Relaxed surfaces of SrGePd2 (R-3m)

Miller indices refer to the conventional cell with roughly a = 4.3 Å, c = 15.9 Å. A slab's termination, or an adsorbate's site, needn't be the most stable one. Unless it was free, the lattice is the bulk crystal's, which may come from another functional.

A (0001) slab (6 Ge, 12 Pd and 6 Sr atoms), relaxed in r2SCAN:
24
Lattice="4.3736 0 0 0 7.5754 0 0 0 31.2336" pbc="T T F"
Sr 0 0.008 8.031
Pd 2.187 6.36 9.793
Pd 0 2.49 9.874
Ge 2.187 1.278 10.334
Ge 0 5.051 10.372
Pd 2.187 3.818 10.724
Pd 0 7.56 10.959
Sr 0 2.561 12.962
Sr 2.187 6.274 12.993
Pd 2.187 1.259 15.104
Pd 0 5.053 15.13
Ge 0 0 15.617
Ge 2.187 3.788 15.617
Pd 0 2.522 16.104
Pd 2.187 6.317 16.13
Sr 2.187 1.301 18.24
Sr 0 5.014 18.271
Pd 0 0.016 20.275
Pd 2.187 3.757 20.51
Ge 0 2.524 20.862
Ge 2.187 6.297 20.9
Pd 2.187 1.216 21.441
Pd 0 5.085 21.359
Sr 0 7.568 23.203

A (0001) slab (3 Ge, 6 Pd and 3 Sr atoms), relaxed in r2SCAN with the first 4 atoms held:
12
Lattice="4.3736 0 0 -2.1868 3.7877 0 0 0 29.0917" pbc="T T F"
Sr 0 2.525 12.978
Pd 2.187 1.263 15.12
Ge 0 0 15.617
Pd 0 2.525 16.114
Sr 0 0 7.903
Pd 0 2.525 9.759
Ge 2.187 1.263 10.314
Pd 0 0 10.887
Sr 2.187 1.263 18.276
Pd 0 0 20.431
Ge 0 2.525 20.916
Pd 2.187 1.263 21.326

A (10-14) slab (6 Ge, 12 Pd and 6 Sr atoms), relaxed in r2SCAN:
24
Lattice="4.3736 0 0 0 7.3048 0 0 0 30.2204" pbc="T T F"
Pd 0 1.914 7.905
Sr 2.187 6.833 8.276
Ge 2.187 3.066 8.361
Pd 0 4.437 8.819
Pd 2.187 4.531 10.43
Sr 0 2.087 10.964
Ge 0 5.773 10.979
Pd 2.187 6.97 11.58
Pd 0 7.115 13.174
Sr 2.187 4.688 13.727
Ge 2.187 1.003 13.785
Pd 0 2.265 14.308
Pd 2.187 2.421 15.912
Ge 0 3.684 16.436
Sr 0 7.303 16.494
Pd 2.187 4.876 17.046
Pd 0 5.021 18.64
Ge 2.187 6.218 19.241
Sr 2.187 2.6 19.257
Pd 0 0.155 19.791
Pd 2.187 0.249 21.402
Ge 0 1.62 21.86
Sr 0 5.158 21.944
Pd 2.187 2.772 22.315

A (10-17) slab (14 Ge, 28 Pd and 14 Sr atoms), relaxed in r2SCAN:
56
Lattice="8.7473 0 0 -2.1868 10.2939 0 0 0 28.994" pbc="T T F"
Sr 6.566 9.929 7.864
Pd 0.01 5.446 8.669
Pd 4.359 5.476 8.683
Ge 2.182 6.696 8.842
Ge 6.56 6.69 8.857
Pd -0.042 8.1 8.934
Pd 4.417 8.13 8.92
Sr 2.208 3.355 9.698
Sr 6.538 3.36 9.716
Pd 2.188 8.773 10.272
Pd 6.56 8.684 10.515
Ge 0.008 10.091 10.511
Ge 4.366 10.099 10.514
Pd -0.001 1.131 10.665
Pd 4.375 1.12 10.822
Sr 0.023 6.48 11.595
Sr 4.346 6.503 11.595
Pd 2.154 1.629 12.299
Pd 6.592 1.626 12.312
Ge -0.002 2.932 12.628
Ge 4.374 2.964 12.58
Pd 2.177 4.281 12.819
Pd 6.57 4.277 12.822
Sr 2.189 9.742 13.452
Sr 6.557 9.785 13.501
Pd -0.001 4.887 14.315
Pd 4.375 4.888 14.285
Ge 2.192 6.222 14.52
Ge 6.555 6.247 14.474
Pd 0.001 7.582 14.679
Pd 4.373 7.582 14.709
Sr 2.19 2.685 15.493
Sr 6.559 2.727 15.542
Pd 2.177 8.192 16.172
Pd 6.57 8.189 16.175
Ge 0.002 9.538 16.367
Ge 4.373 9.505 16.414
Pd 0.033 0.547 16.695
Pd 4.342 0.55 16.682
Sr -0.023 5.989 17.4
Sr 4.401 5.967 17.399
Pd 6.56 1.055 18.172
Pd 2.188 1.045 18.329
Ge -0.008 2.379 18.483
Ge 4.381 2.371 18.48
Pd 2.188 3.785 18.479
Pd 6.559 3.697 18.722
Sr 2.209 9.11 19.278
Sr 6.539 9.114 19.296
Pd 4.331 4.34 20.074
Pd 0.042 4.369 20.06
Ge 2.187 5.78 20.137
Ge 6.566 5.773 20.152
Pd -0.01 7.024 20.325
Pd 4.388 6.994 20.311
Sr 2.181 2.54 21.13

A (1 0 -1 10) slab (7 Ge, 14 Pd and 7 Sr atoms), relaxed in r2SCAN:
28
Lattice="4.3736 0 0 0 13.6843 0 0 0 24.2218" pbc="T T F"
Ge 2.187 6.227 7.942
Pd 0 7.593 7.851
Sr 0 12.838 7.918
Pd 0 4.94 7.955
Sr 2.187 3.054 9.226
Pd 2.187 8.428 9.184
Ge 0 9.709 9.241
Pd 2.187 11.125 9.188
Pd 0 0.947 10.53
Ge 2.187 13.299 10.514
Sr 0 6.398 10.693
Pd 0 11.867 10.678
Pd 2.187 1.703 11.992
Ge 0 3.053 12.111
Sr 2.187 9.896 12.111
Pd 2.187 4.403 12.23
Pd 0 7.924 13.544
Sr 0 13.393 13.528
Pd 0 5.159 13.692
Ge 2.187 6.492 13.708
Sr 2.187 3.053 14.996
Pd 2.187 8.666 15.034
Ge 0 10.082 14.981
Pd 2.187 11.363 15.038
Pd 0 1.167 16.267
Sr 0 6.953 16.304
Ge 2.187 13.564 16.28
Pd 0 12.198 16.37
